Relaxed crystal structures

Pb (P63/mmc), relaxed in r2SCAN:
{"group": "P6_3/mmc", "cell": {"a": 3.511, "c": 11.666}, "sites": [["Pb", "2a", 0, 0, 0], ["Pb", "2c", "1/3", "2/3", 0.25]]}

InSn (P63/mmc), relaxed in r2SCAN:
{"group": "P6_3/mmc", "cell": {"a": 3.305, "c": 11.36}, "sites": [["In", "2a", 0, 0, 0], ["Sn", "2c", "1/3", "2/3", 0.25]]}

InPb (P63/mmc), relaxed in r2SCAN:
{"group": "P6_3/mmc", "cell": {"a": 3.436, "c": 11.371}, "sites": [["Pb", "2a", 0, 0, 0], ["In", "2c", "1/3", "2/3", 0.25]]}

InBi (P63/mmc), relaxed in r2SCAN:
{"group": "P6_3/mmc", "cell": {"a": 3.434, "c": 11.607}, "sites": [["Bi", "2a", 0, 0, 0], ["In", "2c", "1/3", "2/3", 0.25]]}

Ga (P63/mmc), relaxed in r2SCAN:
{"group": "P6_3/mmc", "cell": {"a": 2.892, "c": 9.886}, "sites": [["Ga", "2a", 0, 0, 0], ["Ga", "2c", "1/3", "2/3", 0.25]]}

HgPb (P63/mmc), relaxed in r2SCAN:
{"group": "P6_3/mmc", "cell": {"a": 3.437, "c": 11.015}, "sites": [["Hg", "2a", 0, 0, 0], ["Pb", "2c", "1/3", "2/3", 0.25]]}

InPb (P63/mmc), relaxed in r2SCAN:
{"group": "P6_3/mmc", "cell": {"a": 3.465, "c": 11.162}, "sites": [["In", "2a", 0, 0, 0], ["Pb", "2c", "1/3", "2/3", 0.25]]}

TlPb (P63/mmc), relaxed in r2SCAN:
{"group": "P6_3/mmc", "cell": {"a": 3.489, "c": 11.606}, "sites": [["Tl", "2a", 0, 0, 0], ["Pb", "2c", "1/3", "2/3", 0.25]]}

In (P63/mmc), relaxed in r2SCAN:
{"group": "P6_3/mmc", "cell": {"a": 3.315, "c": 11.058}, "sites": [["In", "2a", 0, 0, 0], ["In", "2c", "1/3", "2/3", 0.25]]}

SnAs (P63/mmc), relaxed in r2SCAN:
{"group": "P6_3/mmc", "cell": {"a": 3.989, "c": 7.023}, "sites": [["Sn", "2a", 0, 0, 0], ["As", "2c", "1/3", "2/3", 0.25]]}

PbBi (P63/mmc), relaxed in r2SCAN:
{"group": "P6_3/mmc", "cell": {"a": 4.453, "c": 7.957}, "sites": [["Pb", "2a", 0, 0, 0], ["Bi", "2c", "1/3", "2/3", 0.25]]}

TlBi (P63/mmc), relaxed in LDA:
{"group": "P6_3/mmc", "cell": {"a": 3.43, "c": 11.336}, "sites": [["Tl", "2a", 0, 0, 0], ["Bi", "2c", "1/3", "2/3", 0.25]]}

PbSb (P63/mmc), relaxed in r2SCAN:
{"group": "P6_3/mmc", "cell": {"a": 4.364, "c": 7.759}, "sites": [["Pb", "2a", 0, 0, 0], ["Sb", "2c", "1/3", "2/3", 0.25]]}

PbAs (P63/mmc), relaxed in LDA:
{"group": "P6_3/mmc", "cell": {"a": 4.03, "c": 7.211}, "sites": [["Pb", "2a", 0, 0, 0], ["As", "2c", "1/3", "2/3", 0.25]]}

PbSb (P63/mmc), relaxed in LDA:
{"group": "P6_3/mmc", "cell": {"a": 4.255, "c": 7.677}, "sites": [["Pb", "2a", 0, 0, 0], ["Sb", "2c", "1/3", "2/3", 0.25]]}

SnSb (P63/mmc), relaxed in r2SCAN:
{"group": "P6_3/mmc", "cell": {"a": 4.249, "c": 7.491}, "sites": [["Sn", "2a", 0, 0, 0], ["Sb", "2c", "1/3", "2/3", 0.25]]}

TlPb (P63/mmc), relaxed in LDA:
{"group": "P6_3/mmc", "cell": {"a": 3.399, "c": 11.254}, "sites": [["Tl", "2a", 0, 0, 0], ["Pb", "2c", "1/3", "2/3", 0.25]]}
